Relaxed structures from a DFT study of the reaction PH3(g) → PH2* + H* (dissociative adsorption) at the two atoms of one dimer (bare Si and bare Si) on otherwise Br-covered Si(001)-2×1

They can include metastable forms and reference structures, such as a clean host or a free molecule. Learned potentials proposed many of the starting structures, and made any amorphous part.

A slab (Br14H35PSi112), relaxed in r2SCAN+rVV10 with the first 64 atoms held:
162
Lattice="15.3748 0 0 0 15.3748 0 0 0 25" pbc="T T F"
H 1.922 0.789 6
H 5.766 0.789 6
H 9.609 0.789 6
H 13.453 0.789 6
H 1.922 3.055 6
H 5.766 3.055 6
H 9.609 3.055 6
H 13.453 3.055 6
H 1.922 4.633 6
H 5.766 4.633 6
H 9.609 4.633 6
H 13.453 4.633 6
H 1.922 6.899 6
H 5.766 6.899 6
H 9.609 6.899 6
H 13.453 6.899 6
H 1.922 8.476 6
H 5.766 8.476 6
H 9.609 8.476 6
H 13.453 8.476 6
H 1.922 10.742 6
H 5.766 10.742 6
H 9.609 10.742 6
H 13.453 10.742 6
H 1.922 12.32 6
H 5.766 12.32 6
H 9.609 12.32 6
H 13.453 12.32 6
H 1.922 14.586 6
H 5.766 14.586 6
H 9.609 14.586 6
H 13.453 14.586 6
Si 1.922 1.922 6.968
Si 5.766 1.922 6.968
Si 9.609 1.922 6.968
Si 13.453 1.922 6.968
Si 1.922 5.766 6.968
Si 5.766 5.766 6.968
Si 9.609 5.766 6.968
Si 13.453 5.766 6.968
Si 1.922 9.609 6.968
Si 5.766 9.609 6.968
Si 9.609 9.609 6.968
Si 13.453 9.609 6.968
Si 1.922 13.453 6.968
Si 5.766 13.453 6.968
Si 9.609 13.453 6.968
Si 13.453 13.453 6.968
Si 0 1.922 8.327
Si 3.844 1.922 8.327
Si 7.687 1.922 8.327
Si 11.531 1.922 8.327
Si 0 5.766 8.327
Si 3.844 5.766 8.327
Si 7.687 5.766 8.327
Si 11.531 5.766 8.327
Si 0 9.609 8.327
Si 3.844 9.609 8.327
Si 7.687 9.609 8.327
Si 11.531 9.609 8.327
Si 0 13.453 8.327
Si 3.844 13.453 8.327
Si 7.687 13.453 8.327
Si 11.531 13.453 8.327
Si 3.876 0 9.684
Si 7.662 0 9.688
Si 11.562 0 9.684
Si 15.343 0 9.685
Si 3.876 3.845 9.686
Si 7.657 3.842 9.682
Si 11.562 3.842 9.682
Si 15.339 3.845 9.686
Si 3.874 7.687 9.683
Si 7.66 7.687 9.682
Si 11.564 7.687 9.682
Si 15.34 7.687 9.683
Si 3.876 11.53 9.686
Si 7.657 11.533 9.682
Si 11.562 11.533 9.682
Si 15.339 11.53 9.686
Si 1.923 0 10.961
Si 9.615 0 10.974
Si 1.921 3.844 10.961
Si 9.609 3.84 10.958
Si 1.921 7.687 10.959
Si 9.611 7.687 10.959
Si 1.921 11.531 10.961
Si 9.609 11.534 10.958
Si 5.768 0 11.12
Si 13.45 0 11.121
Si 5.77 3.847 11.123
Si 13.447 3.85 11.125
Si 5.767 7.687 11.114
Si 13.453 7.687 11.12
Si 5.77 11.528 11.123
Si 13.447 11.524 11.125
Si 1.922 1.922 12.284
Si 9.62 1.926 12.292
Si 1.918 5.766 12.282
Si 9.641 5.761 12.273
Si 1.918 9.608 12.282
Si 9.641 9.613 12.273
Si 9.62 13.448 12.292
Si 1.922 13.453 12.284
Si 5.767 1.923 12.518
Si 13.449 1.924 12.516
Si 5.771 5.776 12.521
Si 13.421 5.771 12.525
Si 5.771 9.599 12.521
Si 13.421 9.604 12.524
Si 5.767 13.451 12.518
Si 13.448 13.451 12.516
Si 7.805 5.771 13.749
Si 7.806 9.605 13.747
Si 0.091 1.92 13.761
Si 3.751 1.922 13.767
Si 7.784 1.92 13.767
Si 11.445 1.935 13.787
Si 0.079 5.766 13.751
Si 3.749 5.765 13.767
Si 11.418 5.871 13.795
Si 11.418 9.504 13.795
Si 0.079 9.608 13.751
Si 3.749 9.61 13.767
Si 11.445 13.439 13.786
Si 0.091 13.454 13.761
Si 3.751 13.453 13.767
Si 7.784 13.455 13.767
Si 8.663 7.688 14.836
Si 8.427 3.852 14.944
Si 8.427 11.523 14.943
Si 0.713 0 14.973
Si 3.128 0 14.975
Si 8.411 0 14.978
Si 10.827 0 14.982
Si 0.702 3.847 14.965
Si 3.117 3.843 14.973
Si 10.843 3.897 14.955
Si 0.686 7.687 14.967
Si 3.108 7.687 14.966
Si 0.702 11.527 14.965
Si 3.117 11.531 14.973
Si 10.843 11.478 14.954
Si 11.033 7.687 15.29
Br 7.619 3.911 17.041
P 8.033 7.686 17.041
Br 15.239 7.687 17.036
Br 7.618 11.455 17.039
Br 3.863 0.002 17.073
Br 11.547 0.001 17.086
Br 15.36 0 17.073
Br 3.826 3.843 17.084
Br 15.336 3.841 17.061
Br 11.502 3.97 17.089
Br 3.87 7.69 17.078
Br 11.503 11.406 17.088
Br 3.826 11.533 17.084
Br 15.337 11.533 17.062
Br 7.677 15.372 17.08
H 6.673 7.691 17.417
H 8.567 6.576 17.712
H 8.576 8.788 17.72

A slab (Br14H35PSi112), relaxed in r2SCAN+rVV10 with the first 64 atoms held:
162
Lattice="15.3748 0 0 0 15.3748 0 0 0 25" pbc="T T F"
H 1.922 0.789 6
H 5.766 0.789 6
H 9.609 0.789 6
H 13.453 0.789 6
H 1.922 3.055 6
H 5.766 3.055 6
H 9.609 3.055 6
H 13.453 3.055 6
H 1.922 4.633 6
H 5.766 4.633 6
H 9.609 4.633 6
H 13.453 4.633 6
H 1.922 6.899 6
H 5.766 6.899 6
H 9.609 6.899 6
H 13.453 6.899 6
H 1.922 8.476 6
H 5.766 8.476 6
H 9.609 8.476 6
H 13.453 8.476 6
H 1.922 10.742 6
H 5.766 10.742 6
H 9.609 10.742 6
H 13.453 10.742 6
H 1.922 12.32 6
H 5.766 12.32 6
H 9.609 12.32 6
H 13.453 12.32 6
H 1.922 14.586 6
H 5.766 14.586 6
H 9.609 14.586 6
H 13.453 14.586 6
Si 1.922 1.922 6.968
Si 5.766 1.922 6.968
Si 9.609 1.922 6.968
Si 13.453 1.922 6.968
Si 1.922 5.766 6.968
Si 5.766 5.766 6.968
Si 9.609 5.766 6.968
Si 13.453 5.766 6.968
Si 1.922 9.609 6.968
Si 5.766 9.609 6.968
Si 9.609 9.609 6.968
Si 13.453 9.609 6.968
Si 1.922 13.453 6.968
Si 5.766 13.453 6.968
Si 9.609 13.453 6.968
Si 13.453 13.453 6.968
Si 0 1.922 8.327
Si 3.844 1.922 8.327
Si 7.687 1.922 8.327
Si 11.531 1.922 8.327
Si 0 5.766 8.327
Si 3.844 5.766 8.327
Si 7.687 5.766 8.327
Si 11.531 5.766 8.327
Si 0 9.609 8.327
Si 3.844 9.609 8.327
Si 7.687 9.609 8.327
Si 11.531 9.609 8.327
Si 0 13.453 8.327
Si 3.844 13.453 8.327
Si 7.687 13.453 8.327
Si 11.531 13.453 8.327
Si 3.874 0 9.683
Si 7.656 0 9.685
Si 11.555 0 9.686
Si 15.34 0 9.685
Si 3.882 3.845 9.687
Si 7.657 3.842 9.682
Si 11.561 3.842 9.683
Si 15.343 3.844 9.685
Si 3.879 7.687 9.681
Si 7.655 7.687 9.683
Si 11.558 7.687 9.68
Si 15.345 7.687 9.683
Si 3.882 11.53 9.687
Si 7.657 11.533 9.682
Si 11.561 11.532 9.683
Si 15.343 11.531 9.685
Si 1.921 0 10.961
Si 9.604 0 10.974
Si 1.923 3.843 10.96
Si 9.609 3.841 10.96
Si 1.925 7.687 10.958
Si 9.61 7.687 10.959
Si 1.923 11.532 10.96
Si 9.609 11.533 10.96
Si 5.763 0 11.12
Si 13.446 0 11.121
Si 13.449 3.846 11.122
Si 5.774 3.853 11.128
Si 5.763 7.687 11.121
Si 13.449 7.687 11.113
Si 5.774 11.522 11.128
Si 13.449 11.529 11.121
Si 1.921 1.922 12.284
Si 9.599 1.926 12.292
Si 1.93 5.766 12.28
Si 9.578 5.762 12.275
Si 1.93 9.609 12.28
Si 9.578 9.612 12.275
Si 9.598 13.448 12.292
Si 1.921 13.453 12.284
Si 5.765 1.923 12.515
Si 13.445 1.923 12.519
Si 5.802 5.775 12.529
Si 13.446 5.774 12.518
Si 5.803 9.6 12.529
Si 13.446 9.601 12.518
Si 5.765 13.452 12.515
Si 13.445 13.451 12.519
Si 11.413 5.768 13.747
Si 11.413 9.607 13.747
Si 0.089 1.919 13.762
Si 3.75 1.923 13.766
Si 7.769 1.932 13.779
Si 11.431 1.924 13.775
Si 0.096 5.768 13.759
Si 3.767 5.761 13.753
Si 7.807 5.886 13.803
Si 7.808 9.489 13.803
Si 0.096 9.607 13.758
Si 3.768 9.614 13.753
Si 7.769 13.443 13.779
Si 0.089 13.455 13.762
Si 3.75 13.451 13.766
Si 11.43 13.451 13.775
Si 8.354 3.897 14.943
Si 10.595 7.688 14.859
Si 8.354 11.478 14.943
Si 0.715 0 14.974
Si 3.13 0 14.973
Si 8.389 0 14.981
Si 10.805 0 14.979
Si 0.711 3.844 14.963
Si 3.127 3.848 14.973
Si 10.769 3.855 14.951
Si 0.749 7.687 14.957
Si 3.168 7.687 14.96
Si 0.712 11.53 14.963
Si 3.128 11.527 14.973
Si 10.769 11.52 14.951
Si 8.216 7.687 15.326
P 11.646 7.687 16.929
Br 3.998 7.689 17.025
Br 3.864 0.001 17.071
Br 7.675 -0.001 17.087
Br 11.549 0.001 17.078
Br 15.363 0 17.076
Br 3.826 3.844 17.083
Br 15.316 3.85 17.055
Br 7.646 3.95 17.059
Br 11.471 3.905 17.087
Br 0.024 7.689 17.084
Br 7.646 11.422 17.059
Br 3.826 11.532 17.083
Br 11.472 11.47 17.087
Br 15.316 11.523 17.055
H 12.468 6.582 17.202
H 12.464 8.794 17.206
H 10.731 7.683 17.996
